Relaxed structures from a DFT study of the reaction PH3(g) → PH2* + H* (dissociative adsorption; PH2 goes to the Si atom and H to the Sn atom) at the two atoms of one dimer (bare Si and bare Sn) on clean Si(001)-2×1

They can include metastable forms and reference structures, such as a clean host or a free molecule. Learned potentials proposed many of the starting structures, and made any amorphous part.

A slab (H35PSi111Sn), relaxed in r2SCAN+rVV10 with the first 64 atoms held:
148
Lattice="15.3748 0 0 0 15.3748 0 0 0 25" pbc="T T F"
H 1.922 0.789 6
H 5.766 0.789 6
H 9.609 0.789 6
H 13.453 0.789 6
H 1.922 3.055 6
H 5.766 3.055 6
H 9.609 3.055 6
H 13.453 3.055 6
H 1.922 4.633 6
H 5.766 4.633 6
H 9.609 4.633 6
H 13.453 4.633 6
H 1.922 6.899 6
H 5.766 6.899 6
H 9.609 6.899 6
H 13.453 6.899 6
H 1.922 8.476 6
H 5.766 8.476 6
H 9.609 8.476 6
H 13.453 8.476 6
H 1.922 10.742 6
H 5.766 10.742 6
H 9.609 10.742 6
H 13.453 10.742 6
H 1.922 12.32 6
H 5.766 12.32 6
H 9.609 12.32 6
H 13.453 12.32 6
H 1.922 14.586 6
H 5.766 14.586 6
H 9.609 14.586 6
H 13.453 14.586 6
Si 1.922 1.922 6.968
Si 5.766 1.922 6.968
Si 9.609 1.922 6.968
Si 13.453 1.922 6.968
Si 1.922 5.766 6.968
Si 5.766 5.766 6.968
Si 9.609 5.766 6.968
Si 13.453 5.766 6.968
Si 1.922 9.609 6.968
Si 5.766 9.609 6.968
Si 9.609 9.609 6.968
Si 13.453 9.609 6.968
Si 1.922 13.453 6.968
Si 5.766 13.453 6.968
Si 9.609 13.453 6.968
Si 13.453 13.453 6.968
Si 0 1.922 8.327
Si 3.844 1.922 8.327
Si 7.687 1.922 8.327
Si 11.531 1.922 8.327
Si 0 5.766 8.327
Si 3.844 5.766 8.327
Si 7.687 5.766 8.327
Si 11.531 5.766 8.327
Si 0 9.609 8.327
Si 3.844 9.609 8.327
Si 7.687 9.609 8.327
Si 11.531 9.609 8.327
Si 0 13.453 8.327
Si 3.844 13.453 8.327
Si 7.687 13.453 8.327
Si 11.531 13.453 8.327
Si 3.911 0 9.681
Si 7.676 0 9.686
Si 11.595 0 9.683
Si 15.359 0 9.686
Si 3.859 3.842 9.683
Si 7.635 3.845 9.687
Si 11.544 3.842 9.688
Si 15.312 3.841 9.679
Si 3.905 7.687 9.678
Si 7.669 7.687 9.682
Si 11.59 7.687 9.682
Si 15.349 7.687 9.686
Si 3.86 11.532 9.683
Si 7.635 11.53 9.687
Si 11.544 11.532 9.688
Si 15.311 11.534 9.679
Si 1.956 0 10.937
Si 9.644 0 10.947
Si 1.89 3.843 10.94
Si 1.948 7.688 10.932
Si 9.634 7.687 10.939
Si 1.89 11.532 10.939
Si 9.586 3.858 10.965
Si 9.586 11.516 10.965
Si 5.797 0 11.139
Si 13.482 0 11.143
Si 5.738 3.838 11.131
Si 13.428 3.836 11.134
Si 5.789 7.688 11.133
Si 13.472 7.688 11.146
Si 5.738 11.536 11.131
Si 13.428 11.539 11.134
Si 1.923 1.921 12.267
Si 9.61 1.923 12.28
Si 1.917 5.77 12.262
Si 9.608 5.787 12.284
Si 1.917 9.605 12.262
Si 9.608 9.587 12.284
Si 1.923 13.454 12.266
Si 9.61 13.451 12.28
Si 5.768 1.921 12.545
Si 5.764 5.759 12.531
Si 13.442 5.751 12.539
Si 5.764 9.616 12.531
Si 13.443 9.624 12.539
Si 5.768 13.454 12.546
Si 13.447 1.918 12.554
Si 13.447 13.457 12.555
Si 3.743 1.814 13.799
Si 11.426 1.79 13.825
Si 0.105 2.022 13.802
Si 7.786 2.027 13.812
Si 0.096 5.655 13.793
Si 7.795 5.677 13.763
Si 11.43 5.822 13.805
Si 3.74 5.869 13.785
Si 3.74 9.508 13.785
Si 11.43 9.555 13.805
Si 0.096 9.719 13.793
Si 7.794 9.698 13.763
Si 7.787 13.347 13.811
Si 0.106 13.35 13.801
Si 3.742 13.563 13.799
Si 11.425 13.586 13.825
Si 1.003 -0.001 14.537
Si 2.856 3.842 14.529
Si 10.526 3.812 14.497
Si 0.966 7.687 14.534
Si 2.856 11.535 14.529
Si 10.525 11.565 14.497
Si 8.668 0 14.552
Si 8.373 7.687 14.844
Si 0.634 3.843 15.249
Si 8.307 3.863 15.236
Si 3.205 7.688 15.238
Si 8.306 11.512 15.236
Si 3.228 0.001 15.263
Si 10.891 0.001 15.289
Si 0.634 11.53 15.25
Sn 10.967 7.688 15.681
H 5.642 7.688 16.483
P 7.05 7.683 16.7
H 7.22 6.579 17.557
H 7.226 8.772 17.573

A slab (H35PSi111Sn), relaxed in r2SCAN+rVV10 with the first 64 atoms held:
148
Lattice="15.3748 0 0 0 15.3748 0 0 0 25" pbc="T T F"
H 1.922 0.789 6
H 5.766 0.789 6
H 9.609 0.789 6
H 13.453 0.789 6
H 1.922 3.055 6
H 5.766 3.055 6
H 9.609 3.055 6
H 13.453 3.055 6
H 1.922 4.633 6
H 5.766 4.633 6
H 9.609 4.633 6
H 13.453 4.633 6
H 1.922 6.899 6
H 5.766 6.899 6
H 9.609 6.899 6
H 13.453 6.899 6
H 1.922 8.476 6
H 5.766 8.476 6
H 9.609 8.476 6
H 13.453 8.476 6
H 1.922 10.742 6
H 5.766 10.742 6
H 9.609 10.742 6
H 13.453 10.742 6
H 1.922 12.32 6
H 5.766 12.32 6
H 9.609 12.32 6
H 13.453 12.32 6
H 1.922 14.586 6
H 5.766 14.586 6
H 9.609 14.586 6
H 13.453 14.586 6
Si 1.922 1.922 6.968
Si 5.766 1.922 6.968
Si 9.609 1.922 6.968
Si 13.453 1.922 6.968
Si 1.922 5.766 6.968
Si 5.766 5.766 6.968
Si 9.609 5.766 6.968
Si 13.453 5.766 6.968
Si 1.922 9.609 6.968
Si 5.766 9.609 6.968
Si 9.609 9.609 6.968
Si 13.453 9.609 6.968
Si 1.922 13.453 6.968
Si 5.766 13.453 6.968
Si 9.609 13.453 6.968
Si 13.453 13.453 6.968
Si 0 1.922 8.327
Si 3.844 1.922 8.327
Si 7.687 1.922 8.327
Si 11.531 1.922 8.327
Si 0 5.766 8.327
Si 3.844 5.766 8.327
Si 7.687 5.766 8.327
Si 11.531 5.766 8.327
Si 0 9.609 8.327
Si 3.844 9.609 8.327
Si 7.687 9.609 8.327
Si 11.531 9.609 8.327
Si 0 13.453 8.327
Si 3.844 13.453 8.327
Si 7.687 13.453 8.327
Si 11.531 13.453 8.327
Si 3.91 0 9.682
Si 7.675 0 9.687
Si 11.596 0 9.682
Si 15.36 0 9.685
Si 3.86 3.842 9.683
Si 7.634 3.845 9.688
Si 11.544 3.842 9.687
Si 15.313 3.841 9.678
Si 3.905 7.687 9.678
Si 7.668 7.687 9.682
Si 11.59 7.687 9.682
Si 15.349 7.687 9.686
Si 3.86 11.533 9.683
Si 7.634 11.53 9.688
Si 11.544 11.532 9.687
Si 15.312 11.534 9.678
Si 1.956 0 10.939
Si 9.644 -0.001 10.946
Si 1.89 3.843 10.94
Si 1.948 7.687 10.932
Si 9.633 7.687 10.939
Si 1.89 11.531 10.939
Si 9.586 3.858 10.964
Si 9.585 11.514 10.964
Si 5.796 0.001 11.141
Si 13.484 0 11.141
Si 5.738 3.838 11.134
Si 13.428 3.838 11.132
Si 5.788 7.688 11.134
Si 13.472 7.688 11.146
Si 5.737 11.539 11.134
Si 13.428 11.538 11.131
Si 1.921 1.922 12.268
Si 9.612 1.922 12.279
Si 1.918 5.77 12.263
Si 9.608 5.786 12.283
Si 1.916 9.605 12.262
Si 9.607 9.586 12.285
Si 1.92 13.453 12.268
Si 9.611 13.45 12.278
Si 13.448 1.921 12.549
Si 5.762 5.759 12.533
Si 13.444 5.752 12.538
Si 5.763 9.617 12.532
Si 13.443 9.624 12.537
Si 13.448 13.455 12.549
Si 5.767 1.92 12.55
Si 5.767 13.456 12.551
Si 3.738 1.814 13.804
Si 11.43 1.793 13.82
Si 0.102 2.028 13.801
Si 7.79 2.023 13.813
Si 0.097 5.654 13.794
Si 7.795 5.676 13.762
Si 11.431 5.822 13.804
Si 3.739 5.87 13.789
Si 3.738 9.508 13.786
Si 11.431 9.554 13.804
Si 0.096 9.721 13.793
Si 7.794 9.698 13.765
Si 0.102 13.347 13.801
Si 7.79 13.35 13.812
Si 3.738 13.565 13.804
Si 11.429 13.583 13.819
Si 0.983 0 14.538
Si 2.85 3.843 14.53
Si 10.529 3.813 14.496
Si 0.964 7.688 14.535
Si 2.849 11.535 14.527
Si 10.527 11.564 14.496
Si 8.687 -0.001 14.55
Si 8.373 7.686 14.843
Si 8.31 3.861 15.234
Si 3.204 7.69 15.243
Si 8.309 11.513 15.236
Si 3.208 0.002 15.263
Si 10.912 0 15.287
Si 0.628 3.845 15.256
Si 0.628 11.53 15.256
Sn 10.967 7.689 15.678
H 5.65 7.66 16.5
P 7.059 7.641 16.703
H 7.227 6.507 17.519
H 7.253 8.698 17.61

A slab (H35PSi111Sn), relaxed in r2SCAN+rVV10 with the first 64 atoms held:
148
Lattice="15.3748 0 0 0 15.3748 0 0 0 25" pbc="T T F"
H 1.922 0.789 6
H 5.766 0.789 6
H 9.609 0.789 6
H 13.453 0.789 6
H 1.922 3.055 6
H 5.766 3.055 6
H 9.609 3.055 6
H 13.453 3.055 6
H 1.922 4.633 6
H 5.766 4.633 6
H 9.609 4.633 6
H 13.453 4.633 6
H 1.922 6.899 6
H 5.766 6.899 6
H 9.609 6.899 6
H 13.453 6.899 6
H 1.922 8.476 6
H 5.766 8.476 6
H 9.609 8.476 6
H 13.453 8.476 6
H 1.922 10.742 6
H 5.766 10.742 6
H 9.609 10.742 6
H 13.453 10.742 6
H 1.922 12.32 6
H 5.766 12.32 6
H 9.609 12.32 6
H 13.453 12.32 6
H 1.922 14.586 6
H 5.766 14.586 6
H 9.609 14.586 6
H 13.453 14.586 6
Si 1.922 1.922 6.968
Si 5.766 1.922 6.968
Si 9.609 1.922 6.968
Si 13.453 1.922 6.968
Si 1.922 5.766 6.968
Si 5.766 5.766 6.968
Si 9.609 5.766 6.968
Si 13.453 5.766 6.968
Si 1.922 9.609 6.968
Si 5.766 9.609 6.968
Si 9.609 9.609 6.968
Si 13.453 9.609 6.968
Si 1.922 13.453 6.968
Si 5.766 13.453 6.968
Si 9.609 13.453 6.968
Si 13.453 13.453 6.968
Si 0 1.922 8.327
Si 3.844 1.922 8.327
Si 7.687 1.922 8.327
Si 11.531 1.922 8.327
Si 0 5.766 8.327
Si 3.844 5.766 8.327
Si 7.687 5.766 8.327
Si 11.531 5.766 8.327
Si 0 9.609 8.327
Si 3.844 9.609 8.327
Si 7.687 9.609 8.327
Si 11.531 9.609 8.327
Si 0 13.453 8.327
Si 3.844 13.453 8.327
Si 7.687 13.453 8.327
Si 11.531 13.453 8.327
Si 3.91 -0.001 9.682
Si 7.669 0.003 9.682
Si 11.594 0 9.682
Si 15.36 0 9.684
Si 3.861 3.842 9.682
Si 7.634 3.845 9.688
Si 11.543 3.846 9.691
Si 15.315 3.84 9.676
Si 3.905 7.688 9.68
Si 7.669 7.687 9.684
Si 11.588 7.688 9.687
Si 15.352 7.687 9.687
Si 3.861 11.533 9.682
Si 7.631 11.528 9.687
Si 11.54 11.528 9.69
Si 15.313 11.533 9.674
Si 1.956 -0.001 10.941
Si 9.635 0.006 10.936
Si 1.892 3.842 10.937
Si 1.95 7.688 10.939
Si 9.63 7.696 10.949
Si 1.891 11.532 10.933
Si 9.581 3.866 10.971
Si 9.577 11.512 10.968
Si 13.484 0 11.137
Si 5.737 3.838 11.133
Si 13.432 3.833 11.13
Si 5.79 7.692 11.136
Si 13.476 7.684 11.145
Si 5.737 11.536 11.134
Si 13.432 11.534 11.127
Si 5.796 15.371 11.141
Si 1.926 1.922 12.267
Si 9.616 1.924 12.277
Si 1.924 5.764 12.264
Si 9.619 5.8 12.302
Si 1.922 9.613 12.262
Si 9.621 9.583 12.308
Si 1.924 13.449 12.266
Si 9.607 13.462 12.254
Si 5.771 1.919 12.546
Si 13.456 1.917 12.549
Si 13.464 5.744 12.535
Si 5.758 5.762 12.53
Si 5.768 9.619 12.537
Si 13.454 9.622 12.535
Si 13.45 13.452 12.539
Si 5.778 13.451 12.551
Si 3.745 1.814 13.801
Si 11.439 1.78 13.818
Si 0.11 2.028 13.802
Si 7.795 2.021 13.807
Si 0.109 5.649 13.798
Si 7.767 5.678 13.798
Si 11.46 5.799 13.802
Si 3.741 5.872 13.794
Si 3.74 9.509 13.794
Si 11.443 9.549 13.792
Si 0.103 9.717 13.79
Si 7.775 9.728 13.816
Si 0.102 13.345 13.795
Si 7.807 13.334 13.808
Si 3.743 13.556 13.8
Si 11.403 13.555 13.751
Si 2.865 3.842 14.536
Si 10.535 3.797 14.501
Si 0.987 7.685 14.522
Si 2.857 11.533 14.546
Si 0.994 15.372 14.53
Si 8.684 15.364 14.531
Si 8.559 7.701 14.613
Si 10.675 11.552 14.743
Si 8.317 3.851 15.24
Si 3.211 7.69 15.246
Si 10.912 15.34 15.247
Si 0.641 3.841 15.262
Si 0.619 11.529 15.258
Si 8.313 11.534 15.309
Si 3.216 15.372 15.255
Sn 11.016 7.67 15.648
H 13.147 11.63 16.714
P 11.734 11.64 16.777
H 11.472 12.795 17.536
H 11.466 10.604 17.691

A slab (H35PSi111Sn), relaxed in r2SCAN+rVV10 with the first 64 atoms held:
148
Lattice="15.3748 0 0 0 15.3748 0 0 0 25" pbc="T T F"
H 1.922 0.789 6
H 5.766 0.789 6
H 9.609 0.789 6
H 13.453 0.789 6
H 1.922 3.055 6
H 5.766 3.055 6
H 9.609 3.055 6
H 13.453 3.055 6
H 1.922 4.633 6
H 5.766 4.633 6
H 9.609 4.633 6
H 13.453 4.633 6
H 1.922 6.899 6
H 5.766 6.899 6
H 9.609 6.899 6
H 13.453 6.899 6
H 1.922 8.476 6
H 5.766 8.476 6
H 9.609 8.476 6
H 13.453 8.476 6
H 1.922 10.742 6
H 5.766 10.742 6
H 9.609 10.742 6
H 13.453 10.742 6
H 1.922 12.32 6
H 5.766 12.32 6
H 9.609 12.32 6
H 13.453 12.32 6
H 1.922 14.586 6
H 5.766 14.586 6
H 9.609 14.586 6
H 13.453 14.586 6
Si 1.922 1.922 6.968
Si 5.766 1.922 6.968
Si 9.609 1.922 6.968
Si 13.453 1.922 6.968
Si 1.922 5.766 6.968
Si 5.766 5.766 6.968
Si 9.609 5.766 6.968
Si 13.453 5.766 6.968
Si 1.922 9.609 6.968
Si 5.766 9.609 6.968
Si 9.609 9.609 6.968
Si 13.453 9.609 6.968
Si 1.922 13.453 6.968
Si 5.766 13.453 6.968
Si 9.609 13.453 6.968
Si 13.453 13.453 6.968
Si 0 1.922 8.327
Si 3.844 1.922 8.327
Si 7.687 1.922 8.327
Si 11.531 1.922 8.327
Si 0 5.766 8.327
Si 3.844 5.766 8.327
Si 7.687 5.766 8.327
Si 11.531 5.766 8.327
Si 0 9.609 8.327
Si 3.844 9.609 8.327
Si 7.687 9.609 8.327
Si 11.531 9.609 8.327
Si 0 13.453 8.327
Si 3.844 13.453 8.327
Si 7.687 13.453 8.327
Si 11.531 13.453 8.327
Si 3.91 0 9.682
Si 7.675 0 9.688
Si 11.599 0 9.681
Si 15.362 0 9.685
Si 3.863 3.841 9.683
Si 7.632 3.843 9.689
Si 11.539 3.844 9.689
Si 15.317 3.839 9.674
Si 3.906 7.687 9.681
Si 7.662 7.687 9.682
Si 11.584 7.687 9.682
Si 15.356 7.688 9.686
Si 3.862 11.533 9.683
Si 7.631 11.531 9.688
Si 11.539 11.531 9.69
Si 15.317 11.535 9.675
Si 1.956 0 10.941
Si 9.648 0.001 10.942
Si 1.893 3.842 10.936
Si 1.951 7.688 10.94
Si 9.627 7.687 10.938
Si 1.892 11.533 10.937
Si 9.579 3.858 10.97
Si 9.578 11.517 10.969
Si 5.795 0.001 11.144
Si 13.485 -0.001 11.141
Si 5.738 3.839 11.14
Si 13.432 3.829 11.121
Si 5.787 7.687 11.144
Si 13.472 7.688 11.136
Si 5.736 11.536 11.138
Si 13.432 11.546 11.122
Si 1.921 1.923 12.266
Si 9.614 1.919 12.282
Si 1.921 5.763 12.262
Si 9.575 5.791 12.285
Si 1.921 9.611 12.265
Si 9.573 9.584 12.284
Si 1.921 13.452 12.268
Si 9.611 13.456 12.28
Si 13.453 1.919 12.549
Si 13.479 5.746 12.518
Si 5.767 5.755 12.546
Si 5.765 9.619 12.543
Si 13.476 9.629 12.519
Si 5.765 1.919 12.554
Si 5.763 13.457 12.553
Si 13.452 13.454 12.552
Si 11.45 5.718 13.738
Si 11.445 9.655 13.739
Si 3.734 1.815 13.805
Si 11.438 1.771 13.823
Si 0.105 2.029 13.8
Si 7.791 2.015 13.817
Si 0.109 5.648 13.799
Si 7.787 5.706 13.806
Si 3.736 5.869 13.793
Si 3.738 9.507 13.795
Si 0.108 9.723 13.801
Si 7.783 9.669 13.802
Si 0.105 13.342 13.804
Si 7.789 13.359 13.814
Si 3.734 13.561 13.806
Si 11.433 13.6 13.822
Si 0.981 -0.001 14.537
Si 2.846 3.844 14.537
Si 10.499 3.759 14.513
Si 0.982 7.686 14.526
Si 2.849 11.531 14.538
Si 10.491 11.614 14.518
Si 8.694 -0.001 14.559
Si 8.136 7.69 15.029
Si 8.294 3.855 15.237
Si 3.206 7.687 15.244
Si 8.283 11.519 15.236
Si 3.203 0.001 15.261
Si 0.62 3.839 15.268
Sn 10.748 7.688 15.269
Si 0.625 11.532 15.269
Si 10.923 15.373 15.307
H 7.493 7.69 16.376
H 13.034 7.301 17.087
P 11.802 7.831 17.563
H 11.318 6.545 17.931

A slab (H35PSi111Sn), relaxed in r2SCAN+rVV10 with the first 64 atoms held:
148
Lattice="15.3748 0 0 0 15.3748 0 0 0 25" pbc="T T F"
H 1.922 0.789 6
H 5.766 0.789 6
H 9.609 0.789 6
H 13.453 0.789 6
H 1.922 3.055 6
H 5.766 3.055 6
H 9.609 3.055 6
H 13.453 3.055 6
H 1.922 4.633 6
H 5.766 4.633 6
H 9.609 4.633 6
H 13.453 4.633 6
H 1.922 6.899 6
H 5.766 6.899 6
H 9.609 6.899 6
H 13.453 6.899 6
H 1.922 8.476 6
H 5.766 8.476 6
H 9.609 8.476 6
H 13.453 8.476 6
H 1.922 10.742 6
H 5.766 10.742 6
H 9.609 10.742 6
H 13.453 10.742 6
H 1.922 12.32 6
H 5.766 12.32 6
H 9.609 12.32 6
H 13.453 12.32 6
H 1.922 14.586 6
H 5.766 14.586 6
H 9.609 14.586 6
H 13.453 14.586 6
Si 1.922 1.922 6.968
Si 5.766 1.922 6.968
Si 9.609 1.922 6.968
Si 13.453 1.922 6.968
Si 1.922 5.766 6.968
Si 5.766 5.766 6.968
Si 9.609 5.766 6.968
Si 13.453 5.766 6.968
Si 1.922 9.609 6.968
Si 5.766 9.609 6.968
Si 9.609 9.609 6.968
Si 13.453 9.609 6.968
Si 1.922 13.453 6.968
Si 5.766 13.453 6.968
Si 9.609 13.453 6.968
Si 13.453 13.453 6.968
Si 0 1.922 8.327
Si 3.844 1.922 8.327
Si 7.687 1.922 8.327
Si 11.531 1.922 8.327
Si 0 5.766 8.327
Si 3.844 5.766 8.327
Si 7.687 5.766 8.327
Si 11.531 5.766 8.327
Si 0 9.609 8.327
Si 3.844 9.609 8.327
Si 7.687 9.609 8.327
Si 11.531 9.609 8.327
Si 0 13.453 8.327
Si 3.844 13.453 8.327
Si 7.687 13.453 8.327
Si 11.531 13.453 8.327
Si 3.91 0 9.682
Si 7.675 0 9.687
Si 11.598 0 9.681
Si 15.36 0 9.685
Si 3.858 3.84 9.679
Si 7.645 3.848 9.697
Si 11.534 3.845 9.694
Si 15.318 3.838 9.67
Si 3.902 7.687 9.678
Si 7.662 7.687 9.68
Si 11.59 7.687 9.681
Si 15.353 7.687 9.685
Si 3.858 11.535 9.679
Si 7.645 11.527 9.697
Si 11.535 11.529 9.694
Si 15.319 11.537 9.67
Si 1.956 0 10.94
Si 9.646 -0.001 10.943
Si 1.891 3.841 10.937
Si 1.949 7.687 10.937
Si 9.629 7.687 10.931
Si 1.891 11.533 10.937
Si 9.586 3.884 11.003
Si 9.587 11.489 11.002
Si 5.796 0 11.142
Si 13.484 0 11.141
Si 5.734 3.831 11.124
Si 13.435 3.822 11.112
Si 5.783 7.688 11.135
Si 13.475 7.688 11.139
Si 5.734 11.545 11.124
Si 13.435 11.553 11.112
Si 1.922 1.922 12.266
Si 9.614 1.922 12.283
Si 1.919 5.764 12.262
Si 9.599 5.836 12.332
Si 9.599 9.538 12.331
Si 1.919 9.61 12.263
Si 1.922 13.453 12.266
Si 9.614 13.45 12.281
Si 5.763 1.92 12.55
Si 13.452 1.919 12.549
Si 5.748 5.744 12.52
Si 13.461 5.729 12.505
Si 5.748 9.631 12.519
Si 13.461 9.646 12.505
Si 5.763 13.455 12.55
Si 13.452 13.457 12.55
Si 3.736 1.816 13.804
Si 11.432 1.785 13.822
Si 0.105 2.028 13.801
Si 7.788 2.017 13.812
Si 0.096 5.648 13.785
Si 7.761 5.687 13.783
Si 11.472 5.804 13.789
Si 3.734 5.87 13.793
Si 3.734 9.507 13.793
Si 11.471 9.573 13.788
Si 0.095 9.726 13.786
Si 7.761 9.688 13.783
Si 0.106 13.347 13.801
Si 7.789 13.359 13.81
Si 3.736 13.562 13.804
Si 11.432 13.592 13.822
Si 0.991 0 14.535
Si 2.848 3.845 14.535
Si 10.536 3.805 14.503
Si 0.962 7.687 14.511
Si 2.849 11.532 14.534
Si 10.535 11.572 14.502
Si 8.686 0.001 14.559
Si 7.631 7.688 15.016
Si 8.321 3.858 15.214
Si 3.19 7.689 15.243
Si 8.32 11.518 15.214
Si 3.215 0.002 15.264
Si 10.913 0.001 15.303
Si 0.623 3.845 15.259
Si 0.624 11.529 15.258
Sn 11.95 7.689 15.616
H 6.453 7.688 15.938
P 9.423 7.688 16.418
H 9.201 6.611 17.305
H 9.201 8.766 17.304

A slab (H35PSi111Sn), relaxed in r2SCAN+rVV10 with the first 64 atoms held:
148
Lattice="15.3748 0 0 0 15.3748 0 0 0 25" pbc="T T F"
H 1.922 0.789 6
H 5.766 0.789 6
H 9.609 0.789 6
H 13.453 0.789 6
H 1.922 3.055 6
H 5.766 3.055 6
H 9.609 3.055 6
H 13.453 3.055 6
H 1.922 4.633 6
H 5.766 4.633 6
H 9.609 4.633 6
H 13.453 4.633 6
H 1.922 6.899 6
H 5.766 6.899 6
H 9.609 6.899 6
H 13.453 6.899 6
H 1.922 8.476 6
H 5.766 8.476 6
H 9.609 8.476 6
H 13.453 8.476 6
H 1.922 10.742 6
H 5.766 10.742 6
H 9.609 10.742 6
H 13.453 10.742 6
H 1.922 12.32 6
H 5.766 12.32 6
H 9.609 12.32 6
H 13.453 12.32 6
H 1.922 14.586 6
H 5.766 14.586 6
H 9.609 14.586 6
H 13.453 14.586 6
Si 1.922 1.922 6.968
Si 5.766 1.922 6.968
Si 9.609 1.922 6.968
Si 13.453 1.922 6.968
Si 1.922 5.766 6.968
Si 5.766 5.766 6.968
Si 9.609 5.766 6.968
Si 13.453 5.766 6.968
Si 1.922 9.609 6.968
Si 5.766 9.609 6.968
Si 9.609 9.609 6.968
Si 13.453 9.609 6.968
Si 1.922 13.453 6.968
Si 5.766 13.453 6.968
Si 9.609 13.453 6.968
Si 13.453 13.453 6.968
Si 0 1.922 8.327
Si 3.844 1.922 8.327
Si 7.687 1.922 8.327
Si 11.531 1.922 8.327
Si 0 5.766 8.327
Si 3.844 5.766 8.327
Si 7.687 5.766 8.327
Si 11.531 5.766 8.327
Si 0 9.609 8.327
Si 3.844 9.609 8.327
Si 7.687 9.609 8.327
Si 11.531 9.609 8.327
Si 0 13.453 8.327
Si 3.844 13.453 8.327
Si 7.687 13.453 8.327
Si 11.531 13.453 8.327
Si 3.91 0 9.682
Si 7.675 0 9.688
Si 11.599 0 9.68
Si 15.361 0 9.685
Si 3.863 3.842 9.683
Si 7.631 3.844 9.689
Si 11.539 3.844 9.689
Si 15.317 3.839 9.674
Si 3.906 7.687 9.682
Si 7.662 7.687 9.683
Si 11.585 7.687 9.681
Si 15.356 7.687 9.686
Si 3.862 11.533 9.684
Si 7.631 11.531 9.689
Si 11.539 11.531 9.69
Si 15.317 11.535 9.674
Si 1.956 -0.001 10.94
Si 9.648 0.001 10.941
Si 1.893 3.841 10.936
Si 1.951 7.687 10.94
Si 9.628 7.688 10.939
Si 1.892 11.533 10.937
Si 9.579 3.858 10.971
Si 9.578 11.518 10.97
Si 5.795 0 11.144
Si 13.485 0 11.14
Si 5.737 3.84 11.14
Si 13.432 3.828 11.121
Si 5.787 7.688 11.145
Si 13.473 7.688 11.135
Si 5.737 11.536 11.14
Si 13.431 11.546 11.121
Si 1.92 1.922 12.266
Si 9.614 1.918 12.282
Si 1.922 5.762 12.263
Si 9.576 5.791 12.285
Si 1.921 9.611 12.263
Si 9.575 9.585 12.286
Si 1.919 13.452 12.267
Si 9.611 13.457 12.281
Si 13.453 1.919 12.549
Si 13.48 5.745 12.517
Si 5.766 5.756 12.547
Si 5.765 9.62 12.546
Si 13.477 9.629 12.517
Si 5.764 1.919 12.554
Si 5.763 13.456 12.555
Si 13.452 13.456 12.55
Si 11.451 5.719 13.737
Si 11.449 9.657 13.74
Si 3.732 1.816 13.805
Si 11.438 1.772 13.823
Si 0.105 2.029 13.801
Si 7.79 2.016 13.816
Si 0.11 5.647 13.799
Si 7.787 5.708 13.806
Si 3.737 5.868 13.796
Si 3.736 9.508 13.795
Si 0.108 9.723 13.798
Si 7.785 9.67 13.805
Si 0.103 13.343 13.803
Si 7.789 13.359 13.816
Si 3.732 13.562 13.806
Si 11.435 13.603 13.821
Si 2.844 3.844 14.537
Si 10.5 3.76 14.514
Si 0.981 7.686 14.524
Si 2.844 11.533 14.537
Si 10.498 11.617 14.518
Si 0.982 15.373 14.538
Si 8.693 0 14.559
Si 8.138 7.69 15.031
Si 8.294 3.856 15.234
Si 3.204 7.689 15.244
Si 8.291 11.52 15.237
Si 3.204 0.001 15.262
Si 10.923 0 15.308
Si 0.619 3.838 15.271
Sn 10.751 7.688 15.269
Si 0.618 11.531 15.268
H 7.497 7.689 16.378
H 13.09 7.456 17.037
P 11.819 7.83 17.556
H 11.481 6.484 17.866
